Relaxed crystal structures

Cs2In2SiP4 (Ibam), relaxed in r2SCAN+rVV10:
{"group": "Ibam", "cell": {"a": 6.186, "b": 11.129, "c": 14.835}, "sites": [["Cs", "8j", 0.2251, 0.1277, 0], ["In", "8g", 0, 0.2067, 0.25], ["Si", "4b", 0.5, 0, 0.25], ["P", "16k", 0.1938, 0.3802, 0.1556]]}

Cs4TaIn5P8 (I222), relaxed in r2SCAN+rVV10:
{"group": "I222", "cell": {"a": 6.311, "b": 11.624, "c": 14.765}, "sites": [["Cs", "8k", 0.2329, 0.1214, 0.7587], ["In", "4g", 0, 0.2216, 0], ["In", "4h", 0.5, 0.2884, 0], ["In", "2b", 0.5, 0, 0], ["Ta", "2d", 0, 0.5, 0], ["P", "8k", 0.2086, 0.3826, 0.9019], ["P", "8k", 0.7123, 0.1423, 0.8992]]}

Cs4In3AlSi2P8 (C2), relaxed in r2SCAN+rVV10:
{"group": "I2", "cell": {"a": 6.074, "b": 11.101, "c": 14.809, "beta": 90.36}, "sites": [["Cs", "4c", 0.2295, 0.128, 0.7512], ["Cs", "4c", 0.2194, 0.875, 0.2484], ["Al", "2a", 0, 0.2237, 0], ["In", "2a", 0, 0.7973, 0], ["In", "2b", 0.5, 0.2927, 0], ["In", "2b", 0.5, 0.71, 0], ["Si", "2a", 0, 0.5005, 0], ["Si", "2b", 0.5, 0.0059, 0], ["P", "4c", 0.1839, 0.375, 0.9059], ["P", "4c", 0.1954, 0.6207, 0.0947], ["P", "4c", 0.7193, 0.1249, 0.9123], ["P", "4c", 0.6913, 0.8832, 0.0959]]}

Cs4HfIn4SiP8 (I222), relaxed in r2SCAN+rVV10:
{"group": "I222", "cell": {"a": 6.25, "b": 11.295, "c": 14.985}, "sites": [["Cs", "8k", 0.2265, 0.1249, 0.7479], ["In", "4g", 0, 0.2059, 0], ["In", "4h", 0.5, 0.2838, 0], ["Si", "2b", 0.5, 0, 0], ["Hf", "2d", 0, 0.5, 0], ["P", "8k", 0.2083, 0.3672, 0.8996], ["P", "8k", 0.6979, 0.117, 0.907]]}

Cs4HfIn4SiP8 (I222), relaxed in PBEsol:
{"group": "I222", "cell": {"a": 6.246, "b": 11.224, "c": 14.865}, "sites": [["Cs", "8k", 0.2301, 0.1252, 0.7478], ["In", "4g", 0, 0.2068, 0], ["In", "4h", 0.5, 0.2841, 0], ["Si", "2b", 0.5, 0, 0], ["Hf", "2d", 0, 0.5, 0], ["P", "8k", 0.2081, 0.3676, 0.8985], ["P", "8k", 0.6982, 0.1173, 0.9059]]}

Cs4In3AlSi2P8 (I222), relaxed in r2SCAN+rVV10:
{"group": "I222", "cell": {"a": 6.016, "b": 11.557, "c": 14.638}, "sites": [["Cs", "8k", 0.228, 0.1166, 0.7527], ["In", "4g", 0, 0.227, 0], ["Si", "4h", 0.5, 0.2845, 0], ["In", "2b", 0.5, 0, 0], ["Al", "2d", 0, 0.5, 0], ["P", "8k", 0.2427, 0.3757, 0.9101], ["P", "8k", 0.6844, 0.1563, 0.9026]]}

Cs4In3AlSi2P8 (P21212), relaxed in r2SCAN+rVV10:
{"group": "P2_122_1", "cell": {"a": 6.073, "b": 11.102, "c": 14.805}, "sites": [["Cs", "4c", 0.2294, 0.8786, 0.7534], ["Cs", "4c", 0.2195, 0.6256, 0.2505], ["Al", "2a", 0, 0.9727, 0], ["In", "2a", 0, 0.5465, 0], ["In", "2b", 0.5, 0.0418, 0], ["In", "2b", 0.5, 0.459, 0], ["Si", "2a", 0, 0.2502, 0], ["Si", "2b", 0.5, 0.7547, 0], ["P", "4c", 0.1853, 0.1244, 0.9062], ["P", "4c", 0.194, 0.3699, 0.095], ["P", "4c", 0.7205, 0.8739, 0.9124], ["P", "4c", 0.6899, 0.6321, 0.096]]}

KBaInP2 (Pbcm), relaxed in r2SCAN+rVV10:
{"group": "Pbcm", "cell": {"a": 13.244, "b": 7.004, "c": 6.611}, "sites": [["K", "4d", 0.4035, 0.915, 0.25], ["Ba", "4d", 0.111, 0.5784, 0.25], ["In", "4c", 0.2576, 0.25, 0], ["P", "4d", 0.3506, 0.4603, 0.25], ["P", "4d", 0.1359, 0.052, 0.25]]}

KBaInP2 (C2/m), relaxed in r2SCAN+rVV10:
{"group": "I2/m", "cell": {"a": 7.018, "b": 6.576, "c": 13.165, "beta": 91.71}, "sites": [["Ba", "4i", 0.1564, 0, 0.3563], ["K", "4i", 0.6763, 0, 0.1459], ["In", "4g", 0, 0.2423, 0], ["P", "4i", 0.2095, 0, 0.1129], ["P", "4i", 0.6982, 0, 0.3971]]}

K6Ba6In5AlP12 (P21212), relaxed in r2SCAN+rVV10:
{"group": "P22_12_1", "cell": {"a": 13.222, "b": 6.973, "c": 19.68}, "sites": [["K", "4c", 0.4011, 0.6626, 0.0813], ["K", "4c", 0.403, 0.3339, 0.2477], ["K", "4c", 0.4077, 0.6646, 0.4166], ["Ba", "4c", 0.1105, 0.3309, 0.0825], ["Ba", "4c", 0.111, 0.6745, 0.2492], ["Ba", "4c", 0.1114, 0.3284, 0.4165], ["Al", "2a", 0.2507, 0, 0], ["In", "4c", 0.2582, -0.0013, 0.1632], ["In", "4c", 0.2591, 0.0001, 0.3323], ["In", "2b", 0.2595, 0, 0.5], ["P", "4c", 0.3452, 0.198, 0.0747], ["P", "4c", 0.3513, 0.7897, 0.2479], ["P", "4c", 0.3524, 0.2107, 0.416], ["P", "4c", 0.1378, 0.8102, 0.0779], ["P", "4c", 0.1366, 0.1981, 0.2486], ["P", "4c", 0.1371, 0.802, 0.4162]]}

RbBaInP2 (C2/m), relaxed in r2SCAN+rVV10:
{"group": "I2/m", "cell": {"a": 7.106, "b": 6.597, "c": 13.487, "beta": 91.02}, "sites": [["Ba", "4i", 0.1624, 0, 0.3587], ["Rb", "4i", 0.6714, 0, 0.1512], ["In", "4g", 0, 0.2419, 0], ["P", "4i", 0.1918, 0, 0.1174], ["P", "4i", 0.7076, 0, 0.4058]]}

K6Ba6In5AlP12 (P2/c), relaxed in r2SCAN+rVV10:
{"group": "P2/n", "cell": {"a": 6.982, "b": 19.591, "c": 13.137, "beta": 91.82}, "sites": [["K", "4g", 0.9255, 0.0817, 0.3963], ["K", "4g", 0.9268, 0.4159, 0.3958], ["K", "4g", 0.9282, 0.7527, 0.3953], ["Ba", "4g", 0.4037, 0.0809, 0.6054], ["Ba", "4g", 0.4064, 0.4157, 0.606], ["Ba", "4g", 0.4081, 0.7522, 0.6063], ["Al", "2e", 0.25, 0.0016, 0.25], ["In", "2e", 0.25, 0.1605, 0.25], ["In", "2e", 0.25, 0.3346, 0.25], ["In", "2e", 0.25, 0.4974, 0.25], ["In", "2e", 0.25, 0.6709, 0.25], ["In", "2e", 0.25, 0.8345, 0.25], ["P", "4g", 0.4495, 0.0763, 0.3587], ["P", "4g", 0.4607, 0.4159, 0.3628], ["P", "4g", 0.4604, 0.7523, 0.3628], ["P", "4g", 0.4474, 0.2477, 0.1468], ["P", "4g", 0.4473, 0.5841, 0.1467], ["P", "4g", 0.4389, 0.9238, 0.1503]]}

Cs4In3AlSi2P8 (P222), relaxed in r2SCAN+rVV10:
{"group": "P222", "cell": {"a": 5.994, "b": 6.16, "c": 14.053}, "sites": [["Cs", "4u", 0.2625, 0.7376, 0.2469], ["Si", "1a", 0, 0, 0], ["Si", "1d", 0, 0, 0.5], ["Al", "1b", 0.5, 0, 0], ["In", "1c", 0, 0.5, 0], ["In", "1f", 0.5, 0, 0.5], ["In", "1g", 0, 0.5, 0.5], ["P", "4u", 0.2317, 0.2085, 0.0891], ["P", "4u", 0.2129, 0.2137, 0.4029]]}

Cs4In3AlSi2P8 (P222), relaxed in r2SCAN+rVV10:
{"group": "P222", "cell": {"a": 6.074, "b": 11.109, "c": 14.795}, "sites": [["Cs", "4u", 0.228, 0.1254, 0.7541], ["Cs", "4u", 0.7208, 0.3726, 0.7505], ["Al", "2m", 0, 0.2201, 0], ["In", "2o", 0.5, 0.2895, 0], ["In", "2n", 0, 0.2064, 0.5], ["In", "2p", 0.5, 0.2929, 0.5], ["Si", "1c", 0, 0.5, 0], ["Si", "1b", 0.5, 0, 0], ["Si", "1f", 0.5, 0, 0.5], ["Si", "1g", 0, 0.5, 0.5], ["P", "4u", 0.1849, 0.3737, 0.9068], ["P", "4u", 0.7166, 0.1225, 0.912], ["P", "4u", 0.194, 0.3804, 0.5958], ["P", "4u", 0.6943, 0.119, 0.5958]]}
